Relaxed crystal structures

Ta8C7 (P-3m1), relaxed in r2SCAN:
{"group": "P-3m1", "cell": {"a": 3.146, "c": 20.399}, "sites": [["C", "1a", 0, 0, 0], ["Ta", "2d", "1/3", "2/3", 0.0645], ["C", "2d", "1/3", "2/3", 0.8733], ["Ta", "2c", 0, 0, 0.1885], ["C", "2d", "1/3", "2/3", 0.2535], ["Ta", "2d", "1/3", "2/3", 0.6823], ["C", "2c", 0, 0, 0.3811], ["Ta", "2d", "1/3", "2/3", 0.4398]]}

Ta2C3 (R-3m), relaxed in r2SCAN:
{"group": "R-3m", "cell": {"a": 3.151, "c": 19.514}, "sites": [["Ta", "6c", 0, 0, 0.27], ["C", "3a", 0, 0, 0], ["C", "6c", 0, 0, 0.4654]]}

Ta3C2 (P63/mmc), relaxed in r2SCAN:
{"group": "P6_3/mmc", "cell": {"a": 3.127, "c": 15.042}, "sites": [["Ta", "2c", "1/3", "2/3", 0.25], ["Ta", "4f", "1/3", "2/3", 0.5807], ["C", "4e", 0, 0, 0.1594]]}

Ta4C3 (P63/mmc), relaxed in r2SCAN:
{"group": "P6_3/mmc", "cell": {"a": 3.126, "c": 20.549}, "sites": [["C", "2c", "1/3", "2/3", 0.25], ["Ta", "4f", "1/3", "2/3", 0.6808], ["C", "4e", 0, 0, 0.1189], ["Ta", "4f", "1/3", "2/3", 0.0605]]}
